Relaxed structures from a DFT study of these cases:
- a Si dangling bond (backed by three Si, a centre of the Pb family) with added F near the interface of SiO2 on Si0.75Ge0.25(110) strained to Si
- a Si dangling bond (backed by three Si, a centre of the Pb family) near the interface of SiO2 on Si0.75Ge0.25(110) strained to Si

They can include metastable forms and reference structures, such as a clean host or a free molecule. Learned potentials proposed many of the starting structures, and made any amorphous part.

A periodic cell (FGe24H6O73Si128, charge -1), relaxed in r2SCAN:
232
Lattice="10.8886 0 0 0 11.5491 0 -0.1192 0.8476 31.2664" pbc="T T T"
Si 1.51 4.103 0.542
Si 1.496 0.326 0.612
Si 7.937 2.164 0.626
Si 7.969 6.079 0.629
Si 1.466 7.903 0.637
Si 2.868 6.041 0.667
Si 2.731 9.885 0.694
Si 6.635 0.219 0.845
Si 2.9 2.209 0.767
Si 6.684 4.136 0.829
Si 6.715 8.038 0.838
Si 8.077 9.938 0.801
Si 9.502 2.204 2.442
Si 0.023 4.124 2.449
Si 0.008 0.305 2.494
Si 9.497 6.027 2.459
Ge 0.018 7.954 2.547
Si 9.543 9.928 2.612
Si 4.032 6.051 2.696
Si 3.989 9.909 2.685
Si 5.347 0.254 2.771
Si 4.042 2.186 2.782
Ge 5.405 4.124 2.802
Ge 5.398 7.999 2.787
Si 1.232 0.272 4.535
Si 8.172 2.193 4.452
Si 1.283 4.163 4.485
Si 8.204 6.046 4.493
Si 6.786 0.298 4.603
Ge 2.608 2.198 4.641
Si 6.867 4.123 4.645
Si 2.673 6.047 4.587
Si 1.299 7.944 4.581
Ge 2.641 9.906 4.624
Ge 8.185 9.914 4.592
Si 6.831 7.954 4.663
Si 10.849 0.248 6.507
Ge 9.463 2.172 6.478
Si 5.47 4.123 6.531
Ge -0.021 4.152 6.493
Si 4.108 6.032 6.471
Si 9.494 6.093 6.47
Si 10.854 7.997 6.506
Si 4.088 9.91 6.543
Si 5.467 0.26 6.551
Ge 4.066 2.2 6.588
Si 5.432 7.979 6.552
Si 9.5 9.899 6.575
Ge 2.738 6.077 8.42
Ge 8.067 6.054 8.399
Si 1.347 8.042 8.395
Ge 1.337 0.28 8.477
Si 6.796 0.25 8.489
Si 2.685 2.236 8.529
Si 8.122 2.179 8.471
Si 1.33 4.129 8.478
Si 6.754 4.081 8.478
Si 6.736 8.021 8.511
Si 2.743 9.902 8.477
Si 8.168 9.888 8.523
Si 9.499 2.155 10.393
Si 10.831 4.087 10.41
Ge 9.418 6.038 10.397
Si 4.07 6.094 10.431
F 1.178 6.308 10.44
Si 0.13 7.817 10.429
Si 9.591 9.777 10.411
Ge 5.399 11.815 10.445
Si 10.832 11.768 10.438
Si 4.003 2.207 10.466
Ge 5.41 4.131 10.459
Si 5.428 7.989 10.477
Si 4.024 9.862 10.468
Si 8.13 2.181 12.317
Si 2.665 2.199 12.401
Si 1.316 4.118 12.355
Si 6.763 4.074 12.428
Ge 8.08 6.046 12.407
Ge 2.699 6.089 12.408
Si 6.731 8.007 12.447
Si 2.715 9.926 12.44
Ge 8.186 9.887 12.359
Si 1.34 11.815 12.352
Si 6.782 11.818 12.401
Si 1.318 8.064 12.483
Si 4.048 2.163 14.312
Ge 9.518 2.219 14.254
Si 0.008 4.154 14.3
Si 9.529 6.07 14.303
Ge 0.014 11.782 14.347
Si 5.43 11.827 14.333
Si 5.428 4.052 14.359
Ge 4.129 6.055 14.369
Si -0.035 7.998 14.395
Si 5.427 8.038 14.414
Si 4.04 9.929 14.408
Si 9.473 9.874 14.379
Si 1.454 4.102 16.163
Ge 8.085 6.055 16.204
Si 2.769 2.165 16.27
Ge 8.217 2.192 16.286
Si 6.754 4.084 16.285
Si 2.735 6.032 16.286
Si 8.083 9.919 16.275
Si 1.343 11.848 16.344
Si 6.76 11.836 16.27
Ge 1.307 7.97 16.393
Si 6.704 8.026 16.397
Si 2.706 9.926 16.389
Si 0.194 4.199 18.084
Si 9.517 5.941 18.069
Si 4.107 2.183 18.222
Si 9.676 2.327 18.196
Si 5.444 4.107 18.247
Si 4.036 5.991 18.222
Si 9.414 9.973 18.184
Si 5.45 11.803 18.221
Si 10.666 7.975 18.277
Si -0.03 11.813 18.277
Si 5.296 7.947 18.364
Si 4.006 9.975 18.385
H 3.189 2.174 19.402
O 8.632 2.749 19.409
O 8.598 5.503 19.378
O 1.052 4.352 19.507
O 6.382 4.1 19.618
O 3.122 5.999 19.597
O 8.523 10.104 19.577
O 0.866 11.587 19.646
O 6.429 11.742 19.553
O 6.111 7.683 19.802
O 3.138 10.265 19.777
Si 7.962 4.125 19.948
Si 1.919 5.351 20.447
Si 7.424 10.868 20.471
Si 0.281 7.932 20.553
Si 1.785 10.649 20.594
O 1.019 6.558 21.039
O 1.084 9.261 21.033
H 9.855 7.969 21.225
Si 6.114 8.2 21.325
O 6.648 9.727 21.324
O 8.264 4.128 21.514
O 8.091 11.9 21.524
O 2.509 4.519 21.691
O 4.632 8.223 22
O 1.992 11.47 21.964
O 6.99 7.222 22.301
O 3.129 2.112 22.61
O 4.972 4.003 22.594
Si 3.376 3.704 22.75
Si 7.714 0.845 23.014
O 6.619 2.024 23.023
Si 8.74 4.607 22.957
O 9.196 6.169 23.024
Si 2.11 0.988 23.166
O 9.991 3.731 23.456
Si 8.108 7.283 23.488
O 0.732 1.699 23.64
Si 6.102 3.428 23.618
Si 4.453 8.343 23.605
O 8.427 8.877 23.665
O 9.052 1.287 23.778
O 7.033 11.178 23.801
O 7.393 4.38 23.853
O 3.209 9.282 23.983
Si 10.233 2.3 24.179
O 4.134 6.868 24.216
O 5.825 8.937 24.247
O 2.95 4.073 24.281
Si 7.236 9.72 24.416
O 2.701 11.785 24.479
H 0.374 9.22 24.805
O 0.791 10.084 24.826
O 7.826 6.86 25.049
Si 2.39 10.271 24.973
O 5.356 3.283 25.06
Si 3.908 3.812 25.57
Si 3.621 6.706 25.749
O 10.144 2.544 25.787
O 2.016 6.963 25.84
O 7.596 9.923 25.98
O 10.298 7.167 26.103
O 9.086 4.892 26.327
O 4.016 5.246 26.325
Si 8.819 6.487 26.278
O 3.267 2.693 26.524
O 2.861 10.025 26.508
H 6.689 12.266 26.485
O 4.379 7.858 26.579
Si 0.812 7.042 26.915
Si 9.471 3.448 26.95
Si 6.774 10.899 26.998
O 5.305 10.293 27.182
Si 4.073 9.284 27.283
O 8.131 2.808 27.608
O 8.155 7.051 27.633
O 1.373 1.322 27.782
Si 2.651 2.29 27.949
O 0.877 5.765 27.875
O 1.015 8.317 27.871
O 10.477 3.594 28.213
O 7.479 10.887 28.451
O 9.865 12.041 28.541
O 2.177 3.642 28.713
O 9.688 9.44 28.696
O 3.738 1.49 28.844
Si 0.794 4.474 28.823
O 3.856 8.894 28.841
O 7.38 4.961 28.9
Si 7.451 3.362 28.976
Si 7.432 6.559 28.987
Si 0.363 9.194 29.045
Si 0.54 12.137 28.954
O 5.927 2.848 29.053
O 5.926 7.161 29.063
O 1.116 10.628 29.109
Si 8.938 10.823 29.092
Si 4.77 7.995 29.843
Si 4.806 2.073 29.912
O 8.306 2.918 30.291
O 8.322 6.984 30.285
O 0.665 1.343 30.381
O 0.55 4.883 30.366
O 0.489 8.517 30.502
O 3.786 6.979 30.633
O 8.874 10.91 30.697
O 5.529 0.913 30.77
H 3.555 10.753 30.819
O 4.004 3.062 30.907
O 5.518 9.007 30.853
H 5.599 5.032 30.97

A periodic cell (FGe24H6O73Si128, charge +1), relaxed in r2SCAN:
232
Lattice="10.8886 0 0 0 11.5491 0 -0.1192 0.8476 31.2664" pbc="T T T"
Si 1.51 4.104 0.529
Si 1.493 0.331 0.596
Si 7.933 2.165 0.616
Si 7.969 6.085 0.619
Si 1.463 7.906 0.636
Si 2.862 6.045 0.665
Si 2.723 9.888 0.682
Si 6.633 0.219 0.836
Si 2.9 2.21 0.753
Si 6.687 4.141 0.817
Si 6.715 8.042 0.829
Si 8.078 9.941 0.787
Si 9.497 2.208 2.437
Si 0.021 4.128 2.442
Si 0.005 0.31 2.483
Si 9.496 6.03 2.454
Ge 0.017 7.955 2.558
Si 9.543 9.929 2.602
Si 4.03 6.053 2.699
Si 3.984 9.907 2.672
Si 5.341 0.25 2.763
Si 4.051 2.192 2.766
Ge 5.406 4.13 2.789
Ge 5.394 8.001 2.779
Si 8.15 2.191 4.438
Si 1.252 0.289 4.508
Si 1.284 4.168 4.477
Si 8.197 6.046 4.482
Si 6.779 0.289 4.593
Ge 2.62 2.214 4.62
Si 6.855 4.131 4.64
Si 2.673 6.055 4.593
Si 1.3 7.945 4.596
Ge 2.638 9.908 4.613
Ge 8.183 9.907 4.578
Si 6.822 7.949 4.657
Si -0.018 0.265 6.468
Si 5.457 0.263 6.539
Ge 9.443 2.158 6.454
Si 5.467 4.138 6.537
Ge 10.833 4.134 6.461
Si 4.093 6.042 6.497
Si 9.477 6.087 6.464
Si 10.86 7.972 6.534
Si 4.078 9.909 6.536
Si 9.557 9.912 6.521
Ge 4.07 2.207 6.573
Si 5.433 7.992 6.562
Ge 2.636 6.004 8.4
Ge 8.108 6.082 8.437
Si 6.855 8.122 8.443
Si 8.236 9.986 8.444
Ge 1.331 0.252 8.451
Si 6.794 0.285 8.465
Si 2.695 2.19 8.512
Si 8.12 2.213 8.458
Si 1.278 4.051 8.451
Si 6.747 4.114 8.485
Si 1.318 7.99 8.474
Si 2.731 9.86 8.468
Si -0.021 0.284 10.437
Si 9.474 2.185 10.392
Si -0.029 4.079 10.409
Si 3.77 5.605 10.422
Ge 9.537 6.066 10.398
F 5.074 6.769 10.403
Si 0.008 8.022 10.431
Si 9.532 9.923 10.412
Ge 5.436 11.748 10.442
Si 3.97 2.054 10.465
Ge 5.398 3.909 10.458
Si 5.735 8.394 10.481
Si 3.975 9.863 10.469
Si 8.127 2.21 12.328
Si 2.672 2.159 12.416
Si 1.272 4.054 12.375
Si 6.755 4.102 12.419
Ge 2.609 6.03 12.422
Ge 8.117 6.069 12.371
Si 1.286 8.017 12.411
Si 2.697 9.888 12.447
Ge 8.25 9.981 12.434
Si 1.329 11.794 12.379
Si 6.777 11.849 12.419
Si 6.842 8.093 12.514
Si 4.051 2.169 14.324
Ge 9.496 2.206 14.278
Si -0.022 4.136 14.325
Ge 4.117 6.066 14.34
Si 9.508 6.059 14.311
Si 5.417 11.828 14.338
Si 5.424 4.065 14.351
Si -0.032 7.971 14.372
Si 5.426 8.053 14.406
Si 4.025 9.929 14.411
Si 9.527 9.886 14.43
Ge 0.034 11.799 14.388
Si 1.454 4.105 16.166
Ge 8.075 6.053 16.213
Si 2.783 2.179 16.289
Ge 8.188 2.188 16.298
Si 6.735 4.092 16.291
Si 2.732 6.04 16.271
Si 8.077 9.911 16.282
Si 6.746 11.824 16.274
Ge 1.305 7.971 16.38
Si 6.691 8.018 16.403
Si 2.705 9.927 16.397
Si 1.362 11.864 16.371
Si 0.188 4.199 18.089
Si 9.519 5.947 18.07
Si 4.112 2.185 18.244
Si 9.663 2.33 18.202
Si 4.03 5.995 18.219
Si 9.411 9.97 18.192
Si 5.447 11.798 18.234
Si 5.437 4.114 18.267
Si 10.669 7.977 18.273
Si -0.037 11.815 18.291
Si 5.289 7.947 18.384
Si 4 9.973 18.402
H 3.178 2.17 19.409
O 8.619 2.764 19.4
O 8.591 5.516 19.366
O 1.043 4.339 19.504
O 6.448 11.74 19.538
O 6.382 4.12 19.622
O 3.076 6.012 19.557
O 8.527 10.1 19.579
O 0.851 11.582 19.654
O 6.107 7.678 19.805
O 3.118 10.267 19.771
Si 7.963 4.141 19.961
Si 1.909 5.344 20.448
Si 7.429 10.867 20.482
Si 0.276 7.926 20.562
Si 1.773 10.649 20.611
O 1.001 6.545 21.034
O 1.076 9.255 21.032
H 9.833 7.964 21.192
Si 6.111 8.197 21.337
O 6.639 9.728 21.312
O 8.285 4.145 21.514
O 8.097 11.903 21.521
O 2.53 4.518 21.671
O 4.627 8.22 21.998
O 1.988 11.473 21.968
O 6.997 7.223 22.299
O 3.133 2.112 22.596
O 4.981 4.003 22.586
Si 3.387 3.702 22.747
Si 7.722 0.851 23.017
O 6.634 2.035 23.013
Si 8.75 4.618 22.969
O 9.203 6.181 23.027
Si 2.117 0.994 23.174
O 9.998 3.737 23.46
Si 8.11 7.291 23.495
O 0.741 1.709 23.64
Si 6.108 3.433 23.617
Si 4.447 8.347 23.608
O 8.422 8.885 23.664
O 9.064 1.289 23.772
O 7.396 4.39 23.849
O 7.034 11.184 23.795
O 3.202 9.286 23.979
Si 10.241 2.304 24.181
O 4.133 6.871 24.218
O 5.822 8.943 24.237
O 2.954 4.073 24.272
Si 7.231 9.728 24.418
O 2.709 11.787 24.481
H 0.356 9.243 24.841
O 0.786 10.1 24.822
Si 2.386 10.274 24.974
O 5.358 3.284 25.055
O 7.828 6.866 25.054
Si 3.91 3.814 25.566
O 10.148 2.545 25.789
Si 3.624 6.709 25.752
O 2.021 6.973 25.848
O 7.584 9.931 25.982
O 10.302 7.175 26.111
O 9.091 4.897 26.329
O 4.016 5.247 26.323
Si 8.824 6.492 26.279
H 6.676 0.726 26.489
O 3.267 2.698 26.521
O 2.854 10.017 26.51
O 4.388 7.858 26.583
Si 9.474 3.451 26.947
Si 0.816 7.044 26.92
Si 6.761 10.908 27
O 5.295 10.3 27.197
Si 4.069 9.283 27.283
O 8.131 2.813 27.605
O 8.156 7.051 27.636
O 1.376 1.315 27.78
Si 2.65 2.289 27.942
O 0.882 5.761 27.874
O 1.015 8.309 27.893
O 10.474 3.591 28.218
O 7.47 10.895 28.455
O 9.863 12.042 28.536
O 2.175 3.632 28.723
O 9.68 9.439 28.7
O 3.737 1.49 28.844
Si 0.794 4.47 28.816
O 3.849 8.889 28.845
O 7.386 4.963 28.927
Si 0.537 12.135 28.946
Si 7.457 3.363 28.972
Si 7.437 6.562 28.987
O 5.934 2.848 29.061
O 5.932 7.162 29.081
Si 0.354 9.193 29.052
O 1.108 10.627 29.129
Si 8.933 10.826 29.083
Si 4.769 7.998 29.841
Si 4.806 2.072 29.903
O 8.309 2.912 30.293
O 8.329 6.993 30.288
O 0.657 1.348 30.377
O 0.549 4.883 30.365
O 0.467 8.523 30.52
O 3.793 6.983 30.651
O 8.875 10.917 30.694
O 5.522 0.911 30.774
H 3.559 10.751 30.818
O 4.011 3.061 30.911
O 5.508 9.013 30.861
H 5.584 5.039 30.976

A periodic cell (FGe24H6O73Si128, charge +1), relaxed in r2SCAN:
232
Lattice="10.8886 0 0 0 11.5491 0 -0.1192 0.8476 31.2664" pbc="T T T"
Si 1.483 4.097 0.516
Si 1.465 0.322 0.593
Si 7.904 2.152 0.605
Si 2.843 6.035 0.599
Si 7.944 6.071 0.62
Si 1.439 7.899 0.616
Si 2.872 2.202 0.744
Si 2.698 9.881 0.675
Si 6.606 0.208 0.826
Si 6.661 4.127 0.817
Si 6.691 8.028 0.832
Si 8.049 9.931 0.775
Si 9.462 2.195 2.43
Si 10.874 4.11 2.422
Si 10.865 0.299 2.486
Si 9.471 6.021 2.451
Ge 10.873 7.954 2.531
Si 4.027 6.049 2.605
Si 9.507 9.923 2.595
Si 3.96 9.902 2.664
Si 5.313 0.246 2.753
Si 4.015 2.18 2.761
Ge 5.38 4.115 2.791
Ge 5.376 8 2.786
Si 8.122 2.183 4.437
Si 1.254 4.145 4.444
Si 2.623 6.046 4.444
Si 1.21 0.267 4.524
Si 8.169 6.039 4.477
Si 6.741 0.287 4.587
Ge 2.59 2.192 4.623
Si 6.825 4.126 4.65
Si 1.267 7.952 4.561
Ge 2.623 9.902 4.612
Ge 8.142 9.91 4.571
Si 6.794 7.941 4.673
Si 4.053 6.032 6.303
Ge 10.801 4.125 6.432
Si 10.844 0.241 6.505
Ge 9.418 2.139 6.455
Si 9.459 6.087 6.45
Si 10.788 8.008 6.479
Si 4.062 9.897 6.54
Si 5.448 0.25 6.55
Ge 4.056 2.193 6.566
Si 5.435 4.133 6.552
Si 5.397 7.965 6.578
Si 9.457 9.918 6.551
Ge 2.311 6.028 7.916
Si 1.24 4.005 8.448
Ge 8.118 6.062 8.429
Si 1.23 8.066 8.421
Ge 1.349 0.252 8.479
Si 6.778 0.265 8.488
Si 2.723 2.205 8.529
Si 8.111 2.194 8.469
Si 6.757 4.114 8.498
Si 6.733 7.993 8.543
Si 2.756 9.853 8.498
Si 8.13 9.894 8.497
F 3.708 6.231 9.29
Si 9.489 2.182 10.4
Si -0.02 4.09 10.431
Ge 9.532 6.059 10.411
Si 0.011 8.007 10.443
Si 9.517 9.9 10.417
Si -0.024 11.818 10.446
Si 4.016 2.204 10.489
Ge 5.513 4.058 10.545
Si 4.044 9.848 10.495
Ge 5.412 11.811 10.454
Si 5.573 8.074 10.607
Si 4.39 6.103 10.831
Si 2.696 2.182 12.422
Si 8.187 2.166 12.364
Si 1.337 4.092 12.364
Ge 2.68 6.066 12.441
Ge 8.174 6.054 12.429
Si 1.325 8.031 12.418
Si 2.726 9.907 12.443
Ge 8.241 9.945 12.44
Si 1.354 11.806 12.378
Si 6.792 11.835 12.419
Si 6.86 4.066 12.494
Si 6.857 8.042 12.545
Si 4.079 2.171 14.332
Ge 9.564 2.206 14.296
Si 0.04 4.15 14.321
Si 9.57 6.064 14.347
Si 5.444 11.827 14.345
Si 5.456 4.066 14.377
Ge 4.141 6.069 14.402
Si 0.005 7.985 14.381
Si 5.46 8.047 14.443
Si 4.054 9.925 14.417
Si 9.545 9.889 14.426
Ge 0.075 11.79 14.398
Si 1.487 4.099 16.179
Ge 8.107 6.057 16.23
Si 2.815 2.175 16.299
Ge 8.23 2.196 16.305
Si 6.768 4.094 16.313
Si 2.75 6.037 16.318
Si 8.111 9.918 16.292
Si 6.782 11.832 16.276
Ge 1.336 7.979 16.395
Si 6.728 8.026 16.428
Si 2.744 9.925 16.411
Si 1.398 11.856 16.382
Si 0.217 4.201 18.097
Si 9.547 5.947 18.087
Si 9.694 2.332 18.216
Si 4.061 5.999 18.249
Si 9.439 9.975 18.203
Si 5.481 11.802 18.236
Si 4.144 2.185 18.253
Si 5.467 4.115 18.285
Si 10.693 7.981 18.282
Si -0.006 11.817 18.298
Si 5.322 7.95 18.396
Si 4.036 9.976 18.413
H 3.209 2.164 19.418
O 8.647 2.761 19.413
O 8.624 5.512 19.386
O 1.086 4.35 19.503
O 6.478 11.743 19.543
O 6.41 4.118 19.641
O 3.125 6.021 19.6
O 8.555 10.102 19.591
O 0.884 11.586 19.66
O 6.14 7.676 19.816
O 3.154 10.275 19.781
Si 7.991 4.138 19.976
Si 1.937 5.352 20.462
Si 7.452 10.868 20.489
Si 0.302 7.934 20.569
Si 1.806 10.653 20.616
O 1.021 6.55 21.041
O 1.11 9.258 21.037
H 9.861 7.976 21.205
Si 6.13 8.199 21.344
O 6.66 9.729 21.319
O 8.309 4.137 21.53
O 8.113 11.906 21.53
O 2.537 4.52 21.691
O 4.643 8.222 21.999
O 2.011 11.478 21.975
O 7.01 7.221 22.308
O 3.148 2.117 22.611
O 4.993 4.009 22.602
Si 3.399 3.707 22.762
Si 7.731 0.852 23.024
O 6.639 2.034 23.026
Si 8.765 4.617 22.984
O 9.215 6.181 23.042
Si 2.13 0.999 23.18
O 10.015 3.741 23.479
Si 8.12 7.29 23.503
O 0.751 1.71 23.647
Si 6.119 3.433 23.632
Si 4.457 8.348 23.607
O 8.435 8.883 23.673
O 9.072 1.292 23.778
O 7.045 11.184 23.801
O 7.409 4.385 23.862
O 3.211 9.288 23.974
Si 10.251 2.303 24.19
O 4.139 6.874 24.219
O 5.832 8.943 24.239
O 2.963 4.08 24.285
Si 7.241 9.726 24.421
O 2.716 11.789 24.487
H 0.357 9.243 24.787
O 0.786 10.101 24.792
Si 2.384 10.274 24.961
O 5.365 3.286 25.07
O 7.823 6.865 25.059
Si 3.917 3.82 25.578
O 10.148 2.536 25.798
Si 3.629 6.713 25.753
O 2.024 6.97 25.847
O 7.591 9.931 25.987
O 10.3 7.167 26.101
O 9.085 4.891 26.325
O 4.026 5.254 26.332
Si 8.824 6.486 26.278
H 6.706 0.739 26.482
O 3.263 2.705 26.53
O 2.832 10.014 26.502
O 4.387 7.869 26.581
Si 9.461 3.444 26.946
Si 0.813 7.039 26.912
Si 6.76 10.917 26.987
O 5.279 10.333 27.144
Si 4.066 9.303 27.263
O 8.111 2.814 27.598
O 8.165 7.041 27.642
O 1.353 1.319 27.775
Si 2.632 2.287 27.941
O 0.873 5.753 27.864
O 1.004 8.304 27.887
O 10.454 3.586 28.22
O 7.443 10.887 28.457
O 9.838 12.041 28.531
O 2.156 3.627 28.729
O 9.659 9.438 28.682
O 3.711 1.48 28.844
Si 0.776 4.467 28.81
O 3.862 8.931 28.829
O 7.351 4.96 28.923
Si 0.513 12.134 28.939
Si 7.433 3.36 28.963
Si 7.426 6.558 28.983
Si 0.333 9.192 29.035
O 5.912 2.837 29.056
O 5.929 7.179 29.065
O 1.086 10.626 29.116
Si 8.911 10.82 29.075
Si 4.748 7.997 29.815
Si 4.783 2.061 29.899
O 8.287 2.909 30.284
O 8.312 6.978 30.292
O 0.629 1.339 30.375
O 0.518 4.881 30.356
O 0.438 8.524 30.504
O 3.734 6.965 30.555
O 8.856 10.905 30.688
O 5.496 0.896 30.765
H 3.535 10.751 30.812
O 3.992 3.05 30.911
O 5.455 8.977 30.89
H 5.551 5.039 30.983

A periodic cell (FGe24H6O73Si128, charge +1), relaxed in r2SCAN:
232
Lattice="10.8886 0 0 0 11.5491 0 -0.1192 0.8476 31.2664" pbc="T T T"
Si 1.527 4.102 0.518
Si 1.516 0.326 0.585
Si 7.956 2.16 0.601
Si 2.886 6.04 0.62
Si 7.995 6.079 0.608
Si 1.486 7.904 0.628
Si 2.92 2.209 0.743
Si 2.749 9.886 0.671
Si 6.657 0.217 0.831
Si 6.712 4.136 0.806
Si 6.74 8.036 0.814
Si 8.098 9.938 0.778
Si 9.522 2.201 2.421
Si 0.042 4.12 2.431
Si 9.525 6.028 2.44
Si 0.035 0.307 2.476
Si 4.065 6.051 2.636
Ge 0.041 7.957 2.55
Si 9.57 9.931 2.588
Si 4.015 9.908 2.66
Si 5.373 0.251 2.76
Si 4.072 2.185 2.757
Ge 5.431 4.123 2.776
Ge 5.423 8 2.76
Si 8.192 2.191 4.431
Si 1.273 0.277 4.508
Si 1.312 4.157 4.459
Si 8.23 6.045 4.466
Si 2.688 6.05 4.501
Si 6.811 0.291 4.594
Ge 2.644 2.203 4.615
Si 6.891 4.125 4.62
Si 1.326 7.948 4.585
Si 6.862 7.955 4.628
Ge 2.672 9.905 4.603
Ge 8.22 9.912 4.569
Si 4.135 6.043 6.348
Ge 9.495 2.166 6.449
Si 9.529 6.088 6.438
Si 0.002 0.253 6.474
Si 5.484 0.258 6.539
Ge 0.007 4.15 6.471
Si 5.5 4.135 6.51
Si 0.005 7.979 6.536
Si 5.468 7.983 6.514
Si 4.104 9.902 6.533
Si 9.557 9.903 6.541
Ge 4.098 2.205 6.566
Ge 2.761 6.044 8.269
Si 8.158 2.182 8.441
Si 6.812 4.093 8.447
Ge 8.155 6.062 8.393
Si 6.828 8.04 8.44
Ge 1.356 0.264 8.455
Si 6.803 0.268 8.48
Si 2.719 2.213 8.507
Si 1.369 4.107 8.458
Si 1.374 7.987 8.467
Si 2.757 9.874 8.474
Si 8.203 9.928 8.459
Si 4.346 6.105 10.011
Si 9.503 2.192 10.384
Si 0.001 4.104 10.393
Ge 5.466 4.081 10.431
Ge 9.537 6.062 10.395
Si 0.032 7.998 10.435
Si 5.541 8.05 10.396
Si 9.53 9.893 10.409
Si -0.022 11.819 10.428
Ge 5.401 11.809 10.441
Si 4 2.2 10.456
Si 4.031 9.845 10.453
F 3.153 6.309 11.191
Si 8.129 2.193 12.316
Si 2.685 2.173 12.411
Si 1.215 4.007 12.414
Si 6.78 4.101 12.421
Ge 8.138 6.052 12.391
Si 6.744 7.985 12.427
Si 2.709 9.88 12.43
Ge 8.157 9.901 12.385
Si 1.337 11.792 12.362
Si 6.765 11.835 12.398
Si 1.167 8.105 12.517
Ge 2.277 6.051 12.931
Si 4.037 2.16 14.331
Ge 9.457 2.183 14.29
Si 5.417 4.048 14.348
Si 9.489 6.062 14.345
Si 5.412 11.824 14.332
Si 10.816 4.117 14.374
Si 5.413 8.052 14.391
Si 4.011 9.926 14.408
Si 9.411 9.911 14.42
Ge 0.002 11.781 14.362
Ge 4.126 6.06 14.471
Si 10.753 8.026 14.459
Si 1.426 4.087 16.194
Ge 8.042 6.05 16.232
Si 2.756 2.162 16.29
Ge 8.162 2.179 16.317
Si 6.708 4.083 16.305
Si 8.024 9.93 16.306
Si 6.697 11.835 16.298
Si 2.685 6.032 16.361
Ge 1.271 7.984 16.418
Si 6.664 8.02 16.401
Si 2.691 9.925 16.401
Si 1.327 11.846 16.358
Si 0.167 4.197 18.118
Si 9.49 5.941 18.087
Si 9.645 2.322 18.217
Si 9.381 9.971 18.2
Si 4.065 2.181 18.26
Si 5.403 4.102 18.281
Si 4.006 5.994 18.283
Si 10.633 7.977 18.304
Si -0.058 11.807 18.291
Si 5.407 11.804 18.257
Si 5.269 7.948 18.387
Si 3.978 9.967 18.41
H 3.118 2.179 19.416
O 8.591 2.747 19.409
O 8.559 5.5 19.377
O 1.034 4.358 19.523
O 6.354 4.097 19.631
O 3.086 6.015 19.641
O 8.501 10.109 19.587
O 0.837 11.574 19.649
O 6.418 11.748 19.553
O 6.109 7.69 19.798
O 3.09 10.239 19.777
Si 7.935 4.123 19.971
Si 1.887 5.35 20.493
Si 7.405 10.876 20.491
Si 0.242 7.93 20.591
Si 1.753 10.644 20.616
O 0.97 6.551 21.064
O 1.042 9.261 21.054
H 9.8 7.972 21.222
Si 6.106 8.197 21.335
O 6.619 9.733 21.32
O 8.265 4.128 21.521
O 8.08 11.912 21.524
O 2.487 4.512 21.718
O 4.622 8.205 21.994
O 1.985 11.479 21.961
O 6.999 7.222 22.288
O 3.133 2.111 22.612
O 4.965 4.011 22.6
Si 3.373 3.702 22.774
Si 7.71 0.856 23.023
O 6.622 2.041 23.019
Si 8.741 4.614 22.969
O 9.201 6.176 23.012
Si 2.111 0.992 23.174
O 9.991 3.735 23.456
Si 8.115 7.292 23.483
O 0.732 1.706 23.629
Si 6.101 3.439 23.625
Si 4.448 8.339 23.604
O 8.424 8.887 23.646
O 9.054 1.29 23.776
O 7.024 11.185 23.796
O 7.389 4.396 23.853
O 3.205 9.28 23.973
Si 10.236 2.302 24.177
O 4.14 6.864 24.218
O 5.827 8.936 24.226
O 2.95 4.068 24.301
Si 7.233 9.725 24.408
O 2.696 11.778 24.478
O 0.783 10.081 24.813
H 0.353 9.224 24.857
O 7.846 6.87 25.044
Si 2.382 10.263 24.968
O 5.362 3.287 25.066
Si 3.918 3.816 25.587
O 10.159 2.541 25.784
Si 3.64 6.711 25.757
O 2.038 6.975 25.852
O 7.595 9.923 25.971
O 10.322 7.174 26.101
O 9.108 4.896 26.315
O 4.031 5.252 26.337
Si 8.844 6.49 26.267
H 6.726 0.733 26.48
O 3.284 2.695 26.541
O 2.851 10.012 26.503
O 4.407 7.869 26.573
Si 9.484 3.45 26.939
Si 0.83 7.038 26.92
Si 6.78 10.911 26.984
O 5.298 10.33 27.151
Si 4.086 9.298 27.265
O 8.138 2.813 27.59
O 8.18 7.047 27.626
O 1.384 1.311 27.779
O 0.895 5.749 27.865
O 1.028 8.297 27.9
Si 2.659 2.281 27.955
O 10.48 3.587 28.212
O 7.476 10.877 28.446
O 9.87 12.035 28.523
O 2.18 3.624 28.735
O 9.69 9.431 28.691
Si 0.8 4.464 28.815
O 3.883 8.916 28.829
O 3.742 1.479 28.857
O 7.391 4.96 28.91
Si 0.542 12.129 28.942
O 5.945 2.837 29.048
Si 7.466 3.36 28.958
Si 7.455 6.559 28.974
O 5.955 7.169 29.056
Si 0.361 9.188 29.051
O 1.116 10.622 29.122
Si 8.941 10.818 29.071
Si 4.789 8.001 29.815
Si 4.823 2.066 29.903
O 8.323 2.909 30.275
O 8.349 6.983 30.274
O 0.661 1.339 30.374
O 0.551 4.881 30.361
O 0.472 8.527 30.523
O 3.794 6.977 30.589
O 8.891 10.916 30.681
O 5.54 0.907 30.772
H 3.583 10.747 30.806
O 4.038 3.065 30.907
O 5.524 8.998 30.854
H 5.611 5.042 30.963
